Relaxed structures: Fm-3m Ag(100) on Pbca ZnSb(010)

12 cells of Ag(100) on 2 of ZnSb(010), with [010] along [001]; the film is strained by +1.1% and −0.8% in the plane and −0.2% along its normal. The learned potential PET-MAD placed the film on the substrate, for up to three pairs of terminations. DFT then relaxed up to 6 Å on each side of the interface, with the rest of the substrate held and the rest of the film rigid, and the same atoms of each slab alone.

The interface (Ag72Sb48Zn48), relaxed in r2SCAN+rVV10:
168
Lattice="0 8.0971 0 -12.3881 0 0 0 0 48" pbc="T T F"
Sb -8.433 3.196 7.35
Sb -2.239 3.196 7.35
Sb -11.53 0.856 7.351
Sb -5.336 0.856 7.351
Zn -6.75 4.98 8.309
Zn -0.556 4.98 8.309
Zn -9.844 7.169 8.313
Zn -3.65 7.169 8.313
Sb -10.257 4.704 8.926
Sb -4.063 4.704 8.926
Sb -7.156 7.444 8.927
Sb -0.962 7.444 8.927
Zn -9.204 1.381 9.102
Zn -3.01 1.381 9.102
Zn -12.303 2.669 9.104
Zn -6.108 2.669 9.104
Zn -9.092 5.067 11.29
Zn -2.898 5.067 11.29
Zn -12.187 7.082 11.295
Zn -5.993 7.082 11.295
Sb -10.209 0.886 11.506
Sb -4.015 0.886 11.506
Sb -7.113 3.166 11.509
Sb -0.919 3.166 11.509
Sb -11.507 4.934 12.754
Sb -5.313 4.934 12.754
Sb -8.41 7.211 12.754
Sb -2.216 7.211 12.754
Zn -6.435 1.024 12.923
Zn -0.241 1.024 12.923
Zn -9.532 3.025 12.923
Zn -3.338 3.025 12.923
Zn -6.435 5.072 15.153
Zn -0.241 5.072 15.153
Zn -9.532 7.073 15.153
Zn -3.338 7.073 15.153
Sb -11.507 0.886 15.321
Sb -5.313 0.886 15.321
Sb -8.41 3.163 15.321
Sb -2.216 3.163 15.321
Sb -10.172 4.934 16.6
Sb -3.978 4.934 16.6
Sb -7.075 7.211 16.6
Sb -0.881 7.211 16.6
Zn -9.05 1.024 16.769
Zn -2.856 1.024 16.769
Zn -12.147 3.025 16.769
Zn -5.953 3.025 16.769
Zn -9.05 5.072 18.998
Zn -2.856 5.072 18.998
Zn -12.147 7.073 18.998
Zn -5.953 7.073 18.998
Sb -10.172 0.886 19.167
Sb -3.978 0.886 19.167
Sb -7.075 3.163 19.167
Sb -0.881 3.163 19.167
Sb -11.507 4.934 20.446
Sb -5.313 4.934 20.446
Sb -8.41 7.211 20.446
Sb -2.216 7.211 20.446
Zn -6.435 1.024 20.614
Zn -0.241 1.024 20.614
Zn -9.532 3.025 20.614
Zn -3.338 3.025 20.614
Zn -6.435 5.072 22.844
Zn -0.241 5.072 22.844
Zn -9.532 7.073 22.844
Zn -3.338 7.073 22.844
Sb -11.507 0.886 23.013
Sb -5.313 0.886 23.013
Sb -8.41 3.163 23.013
Sb -2.216 3.163 23.013
Sb -7.092 7.222 24.245
Sb -10.187 4.912 24.297
Sb -3.995 4.929 24.261
Sb -0.892 7.221 24.289
Zn -9.066 1.03 24.441
Zn -2.875 1.032 24.491
Zn -12.176 3.029 24.471
Zn -5.964 3.012 24.457
Zn -5.991 7.245 26.612
Zn -9.143 4.8 26.732
Zn -2.925 5.103 26.662
Zn -12.189 7.055 26.706
Sb -10.182 0.791 26.845
Sb -3.967 0.927 26.944
Sb -7.067 3.124 26.881
Sb -0.94 3.222 26.896
Sb -5.358 5.06 28.024
Sb -8.365 7.047 27.998
Sb -11.425 4.901 28.147
Sb -2.129 7.223 28.116
Zn -0.16 1.15 28.329
Zn -3.425 3.158 28.348
Zn -6.475 0.954 28.378
Zn -9.349 2.648 28.555
Ag -9.111 0.215 30.427
Ag -0.887 4.242 30.404
Ag -6.944 6.23 30.422
Ag -4.984 0.311 30.482
Ag -11.203 2.179 30.468
Ag -7.121 2.312 30.471
Ag -9.128 4.305 30.533
Ag -11.209 6.329 30.532
Ag -0.872 0.201 30.606
Ag -2.855 2.215 30.639
Ag -4.906 4.171 30.577
Ag -2.963 6.287 30.554
Ag -11.147 0.19 32.533
Ag -7.045 0.207 32.498
Ag -9.122 2.234 32.509
Ag -11.189 4.271 32.54
Ag -7.046 4.282 32.536
Ag -9.083 6.304 32.511
Ag -4.99 6.304 32.539
Ag -2.938 0.193 32.598
Ag -5.008 2.226 32.567
Ag -0.806 2.253 32.565
Ag -2.879 4.279 32.563
Ag -0.854 6.253 32.573
Ag -9.096 0.217 34.545
Ag -4.997 0.214 34.59
Ag -0.833 0.212 34.567
Ag -11.149 2.228 34.559
Ag -7.058 2.238 34.553
Ag -2.913 2.239 34.567
Ag -9.106 4.261 34.561
Ag -4.98 4.26 34.557
Ag -0.839 4.254 34.592
Ag -11.15 6.288 34.579
Ag -7.045 6.287 34.573
Ag -2.922 6.28 34.592
Ag -11.169 0.211 36.606
Ag -7.04 0.211 36.606
Ag -2.911 0.211 36.606
Ag -9.105 2.235 36.606
Ag -4.976 2.235 36.606
Ag -0.846 2.235 36.606
Ag -11.169 4.26 36.606
Ag -7.04 4.26 36.606
Ag -2.911 4.26 36.606
Ag -9.105 6.284 36.606
Ag -4.976 6.284 36.606
Ag -0.846 6.284 36.606
Ag -9.109 0.21 38.65
Ag -4.979 0.21 38.65
Ag -0.85 0.21 38.65
Ag -11.173 2.235 38.65
Ag -7.044 2.235 38.65
Ag -2.915 2.235 38.65
Ag -9.109 4.259 38.65
Ag -4.979 4.259 38.65
Ag -0.85 4.259 38.65
Ag -11.173 6.283 38.65
Ag -7.044 6.283 38.65
Ag -2.915 6.283 38.65
Ag -11.174 0.212 40.653
Ag -7.044 0.212 40.653
Ag -2.915 0.212 40.653
Ag -9.109 2.236 40.653
Ag -4.979 2.236 40.653
Ag -0.85 2.236 40.653
Ag -11.174 4.26 40.653
Ag -7.044 4.26 40.653
Ag -2.915 4.26 40.653
Ag -9.109 6.284 40.653
Ag -4.979 6.284 40.653
Ag -0.85 6.284 40.653

The strained slab of Fm-3m Ag(100) alone (Ag72), relaxed in r2SCAN+rVV10:
72
Lattice="0 8.0971 0 -12.3881 0 0 0 0 24" pbc="T T F"
Ag -9.101 0.207 6.92
Ag -4.971 0.207 6.92
Ag -0.842 0.207 6.92
Ag -11.165 2.231 6.92
Ag -7.036 2.231 6.92
Ag -2.906 2.231 6.92
Ag -9.101 4.255 6.92
Ag -4.971 4.255 6.92
Ag -0.842 4.255 6.92
Ag -11.165 6.28 6.92
Ag -7.036 6.28 6.92
Ag -2.906 6.28 6.92
Ag -11.165 0.207 8.929
Ag -7.036 0.207 8.929
Ag -2.906 0.207 8.929
Ag -9.101 2.231 8.929
Ag -4.971 2.231 8.929
Ag -0.842 2.231 8.929
Ag -11.165 4.255 8.929
Ag -7.036 4.255 8.929
Ag -2.906 4.255 8.929
Ag -9.101 6.279 8.929
Ag -4.971 6.279 8.929
Ag -0.842 6.279 8.929
Ag -9.1 0.206 10.962
Ag -4.97 0.206 10.962
Ag -0.841 0.206 10.962
Ag -11.164 2.231 10.962
Ag -7.035 2.231 10.962
Ag -2.906 2.231 10.962
Ag -9.1 4.255 10.962
Ag -4.97 4.255 10.962
Ag -0.841 4.255 10.962
Ag -11.164 6.279 10.962
Ag -7.035 6.279 10.962
Ag -2.906 6.279 10.962
Ag -11.164 0.206 13.016
Ag -7.035 0.206 13.016
Ag -2.905 0.206 13.016
Ag -9.099 2.23 13.016
Ag -4.97 2.23 13.016
Ag -0.84 2.23 13.016
Ag -11.164 4.255 13.016
Ag -7.035 4.255 13.016
Ag -2.905 4.255 13.016
Ag -9.099 6.279 13.016
Ag -4.97 6.279 13.016
Ag -0.84 6.279 13.016
Ag -9.103 0.205 15.059
Ag -4.973 0.205 15.059
Ag -0.844 0.205 15.059
Ag -11.168 2.23 15.059
Ag -7.038 2.23 15.059
Ag -2.909 2.23 15.059
Ag -9.103 4.254 15.059
Ag -4.973 4.254 15.059
Ag -0.844 4.254 15.059
Ag -11.168 6.278 15.059
Ag -7.038 6.278 15.059
Ag -2.909 6.278 15.059
Ag -11.168 0.207 17.063
Ag -7.038 0.207 17.063
Ag -2.909 0.207 17.063
Ag -9.103 2.231 17.063
Ag -4.974 2.231 17.063
Ag -0.844 2.231 17.063
Ag -11.168 4.255 17.063
Ag -7.038 4.255 17.063
Ag -2.909 4.255 17.063
Ag -9.103 6.279 17.063
Ag -4.974 6.279 17.063
Ag -0.844 6.279 17.063
